Relaxed structures: InAs/Al0.125Ga0.875As0.0625Sb0.9375 on InP(001)

Each layer is strained to the substrate's lattice, and an alloy is one quasirandom cell.

A superlattice of the two layers (Al2As26Ga22In24Sb22), relaxed in r2SCAN:
96
Lattice="8.3226 0 0 0 8.3226 0 0 0 37.7413" pbc="T T T"
In 4.162 0.001 0.799
In 8.322 0.001 0.799
In 0.027 4.16 0.761
In 4.135 4.16 0.76
As 6.242 4.161 2.319
As 2.081 0 2.373
As 6.242 0.001 2.37
As 2.081 4.161 2.369
In 6.242 2.093 3.934
In 2.081 6.242 3.95
In 6.242 6.23 3.934
In 2.081 2.081 3.95
As 4.166 2.085 5.522
As 8.318 2.085 5.522
As 4.166 6.239 5.522
As 8.318 6.239 5.522
In 4.164 0 7.101
In 8.32 0 7.101
In -0.001 4.162 7.106
In 4.162 4.162 7.105
As 2.081 0 8.683
As 6.242 0 8.683
As 2.081 4.162 8.683
As 6.242 4.162 8.683
In 2.081 2.083 10.266
In 6.242 2.082 10.262
In 2.081 6.24 10.266
In 6.242 6.242 10.262
As 4.165 2.086 11.844
As 8.319 2.086 11.843
As 4.165 6.238 11.844
As 8.319 6.238 11.843
In -0.001 0 13.415
In 4.162 0 13.415
In 4.173 4.162 13.433
In 8.311 4.162 13.433
As 2.08 0 14.987
As 6.243 0 14.993
As 2.08 4.162 14.993
As 6.242 4.162 15.043
In 2.08 2.079 16.564
In 6.243 2.054 16.602
In 2.08 6.244 16.564
In 6.243 6.269 16.602
As 0.02 2.059 18.179
As 4.141 2.058 18.176
As 0.02 6.264 18.18
As 4.141 6.266 18.177
Ga 0.006 4.161 19.491
Ga 4.155 4.161 19.484
Ga 0.086 0.001 19.581
Ga 4.076 0.001 19.58
As 2.081 0.002 21.056
Sb 6.242 0 21.074
Sb 2.085 4.161 21.058
Sb 6.238 4.161 21.056
Ga 2.084 1.989 22.539
Ga 2.085 6.335 22.532
Ga 6.238 2.086 22.629
Ga 6.239 6.237 22.628
Sb 0.021 2.071 24.16
Sb 4.14 2.065 24.172
Sb 0.025 6.252 24.154
Sb 4.137 6.258 24.166
Ga 0.02 4.165 25.733
Ga 4.141 4.165 25.738
Al 0.002 8.319 25.76
Ga 4.157 8.32 25.762
Sb 2.086 0.001 27.347
Sb 2.08 4.16 27.337
Sb 6.243 4.168 27.321
Sb 6.235 8.317 27.335
Ga 2.084 2.083 28.918
Al 6.238 2.07 28.931
Ga 2.084 6.238 28.911
Ga 6.239 6.252 28.929
Sb 0.019 2.057 30.51
Sb 4.142 2.061 30.517
Sb 0.015 6.26 30.498
Sb 4.147 6.258 30.504
Ga 0.002 4.163 32.042
Ga 4.159 4.163 32.048
Ga 0.094 8.317 32.131
Ga 4.068 8.317 32.133
Sb 2.079 4.165 33.609
Sb 6.243 4.161 33.615
As 2.081 8.319 33.606
Sb 6.243 8.321 33.618
Ga 2.08 1.984 35.087
Ga 2.08 6.34 35.093
Ga 6.243 2.078 35.189
Ga 6.243 6.244 35.19
Sb 0.027 2.059 36.704
Sb 4.134 2.059 36.702
Sb 0.026 6.263 36.707
Sb 4.135 6.263 36.705
